Relaxed structures: Pm-3n Nb3Au(111) on P63/mmc Tb(0001)

1 cell of Nb3Au(111) on 4 of Tb(0001), with [01-1] along [11-20]; the film is strained by −1.2% and −1.2% in the plane and +1.8% along its normal. The learned potential PET-MAD placed the film on the substrate, for up to three pairs of terminations. DFT then relaxed up to 6 Å on each side of the interface, with the rest of the substrate held and the rest of the film rigid, and the same atoms of each slab alone.

The interface (8 Au, 24 Nb and 20 Tb atoms), relaxed in r2SCAN+rVV10:
52
Lattice="7.2722 0 0 -3.6361 6.298 0 0 0 38.4" pbc="T T F"
Tb 1.818 1.037 7.178
Tb 5.454 1.037 7.178
Tb 0 4.186 7.178
Tb 3.636 4.186 7.178
Tb 0 2.096 9.913
Tb 3.637 2.096 9.913
Tb -1.818 5.245 9.913
Tb 1.818 5.245 9.913
Tb 1.818 1.05 12.771
Tb 5.454 1.05 12.771
Tb 0 4.199 12.771
Tb 3.636 4.199 12.771
Tb 0.088 2.049 15.522
Tb 3.629 2.209 15.517
Tb 1.72 5.196 15.521
Tb -1.822 5.252 15.68
Tb 5.446 1.046 18.073
Tb 2.258 1.195 18.616
Tb -0.099 3.74 18.618
Tb 3.287 4.506 18.611
Au -1.824 5.246 20.243
Nb -0.162 1.127 20.735
Nb 4.545 2.45 20.74
Nb 1.053 5.859 20.737
Au 1.812 3.144 21.142
Nb 2.775 0.567 22.239
Nb -0.896 3.598 22.236
Nb 3.566 5.266 22.243
Au 5.45 1.046 23.076
Nb 0.926 1.605 23.642
Nb 3.591 3.139 23.643
Nb 0.929 4.685 23.644
Au -1.822 5.238 24.462
Nb 3.632 1.066 25.27
Nb -0.89 2.604 25.276
Nb 2.703 5.752 25.266
Au 1.815 3.141 26.007
Nb 0.905 0.535 26.724
Nb 4.526 3.649 26.728
Nb 0.017 5.233 26.722
Au 5.454 1.037 27.53
Nb 2.735 1.613 28.343
Nb 0.029 3.108 28.34
Nb 2.678 4.696 28.344
Au -1.818 5.242 28.839
Nb -0.022 0.933 29.841
Nb 4.643 2.661 29.841
Nb 0.819 5.828 29.842
Au 1.817 3.137 30.67
Nb 2.508 0.478 31.108
Nb -0.837 3.865 31.108
Nb 3.767 5.075 31.104

The strained slab of Pm-3n Nb3Au(111) alone (8 Au and 24 Nb atoms), relaxed in r2SCAN+rVV10:
32
Lattice="7.2722 0 0 -3.6361 6.298 0 0 0 24" pbc="T T F"
Au -1.815 5.239 6.509
Nb -0.125 1.212 7.207
Nb 4.456 2.42 7.209
Nb 1.117 5.783 7.21
Au 1.817 3.138 7.722
Nb 2.817 0.527 8.574
Nb -0.942 3.577 8.566
Nb 3.577 5.309 8.566
Au 5.455 1.039 9.479
Nb 0.932 1.593 10.024
Nb 3.6 3.142 10.023
Nb 0.924 4.679 10.027
Au -1.818 5.235 10.827
Nb 3.621 1.046 11.63
Nb -0.893 2.618 11.633
Nb 2.73 5.74 11.627
Au 1.819 3.136 12.375
Nb 0.909 0.53 13.091
Nb 4.53 3.644 13.096
Nb 0.021 5.228 13.089
Au 5.458 1.032 13.898
Nb 2.739 1.609 14.71
Nb 0.034 3.103 14.707
Nb 2.682 4.692 14.711
Au -1.814 5.238 15.206
Nb -0.018 0.928 16.209
Nb 4.648 2.656 16.209
Nb 0.824 5.823 16.209
Au 1.821 3.133 17.037
Nb 2.512 0.473 17.475
Nb -0.833 3.861 17.476
Nb 3.771 5.07 17.471

The interface (8 Au, 24 Nb and 20 Tb atoms), relaxed in r2SCAN+rVV10:
52
Lattice="7.2722 0 0 -3.6361 6.298 0 0 0 38.4" pbc="T T F"
Tb 1.818 1.037 6.938
Tb 5.454 1.037 6.938
Tb 0 4.186 6.938
Tb 3.636 4.186 6.938
Tb 0 2.096 9.673
Tb 3.637 2.096 9.673
Tb -1.818 5.245 9.673
Tb 1.818 5.245 9.673
Tb 1.818 1.05 12.531
Tb 5.454 1.05 12.531
Tb 0 4.199 12.531
Tb 3.636 4.199 12.531
Tb -0.07 2.045 15.309
Tb 1.902 5.221 15.304
Tb -1.833 5.337 15.304
Tb 3.635 2.103 15.381
Tb 0.01 4.201 17.808
Tb 5.271 0.769 18.391
Tb 1.677 1.362 18.392
Tb 3.991 4.179 18.396
Nb -0.646 2.658 20.402
Nb 1.675 4.394 20.396
Nb -0.986 5.548 20.401
Au -3.625 6.297 20.771
Nb 4.486 0.578 21.682
Nb 1.906 2.136 21.693
Nb 4.556 3.597 21.694
Au 0.016 4.201 22.692
Nb 1.779 0.027 23.199
Nb 6.385 1.511 23.202
Nb 2.792 4.763 23.202
Au 3.654 2.101 24.022
Nb 0.942 2.581 24.798
Nb -1.847 4.212 24.802
Nb 0.958 5.808 24.801
Au 0.02 0.004 25.545
Nb 2.735 0.517 26.27
Nb 5.487 2.099 26.264
Nb 2.747 3.689 26.265
Au 0.022 4.198 27.073
Nb 0.891 1.558 27.869
Nb -2.705 4.767 27.869
Nb 1.868 6.279 27.865
Au 3.657 2.104 28.414
Nb -1.018 2.628 29.322
Nb 1.893 4.091 29.322
Nb -0.822 5.883 29.322
Au 0.021 0 30.165
Nb 4.642 0.678 30.702
Nb 1.927 1.959 30.7
Nb 4.384 3.661 30.704
Au 0.014 4.196 31.385

The strained slab of Pm-3n Nb3Au(111) alone (8 Au and 24 Nb atoms), relaxed in r2SCAN+rVV10:
32
Lattice="7.2722 0 0 -3.6361 6.298 0 0 0 24" pbc="T T F"
Nb -0.62 2.657 6.518
Nb 1.679 4.419 6.517
Nb -0.995 5.526 6.52
Au 0.021 0.004 6.947
Nb 4.511 0.488 7.785
Nb 1.834 2.167 7.793
Nb 4.626 3.644 7.788
Au 0.022 4.199 8.787
Nb 1.804 0.003 9.268
Nb -0.873 1.546 9.275
Nb 2.768 4.752 9.268
Au 3.659 2.097 10.086
Nb 0.943 2.584 10.887
Nb -1.833 4.21 10.891
Nb 0.958 5.798 10.891
Au 0.023 0.001 11.632
Nb 2.738 0.514 12.357
Nb 5.49 2.096 12.35
Nb 2.75 3.686 12.351
Au 0.025 4.195 13.16
Nb 0.894 1.555 13.956
Nb -2.702 4.764 13.956
Nb 1.871 6.276 13.952
Au 3.659 2.101 14.501
Nb -1.015 2.625 15.408
Nb 1.896 4.088 15.409
Nb -0.819 5.88 15.408
Au -3.612 6.295 16.252
Nb 4.644 0.675 16.788
Nb 1.93 1.956 16.787
Nb 4.387 3.658 16.791
Au 0.017 4.193 17.471
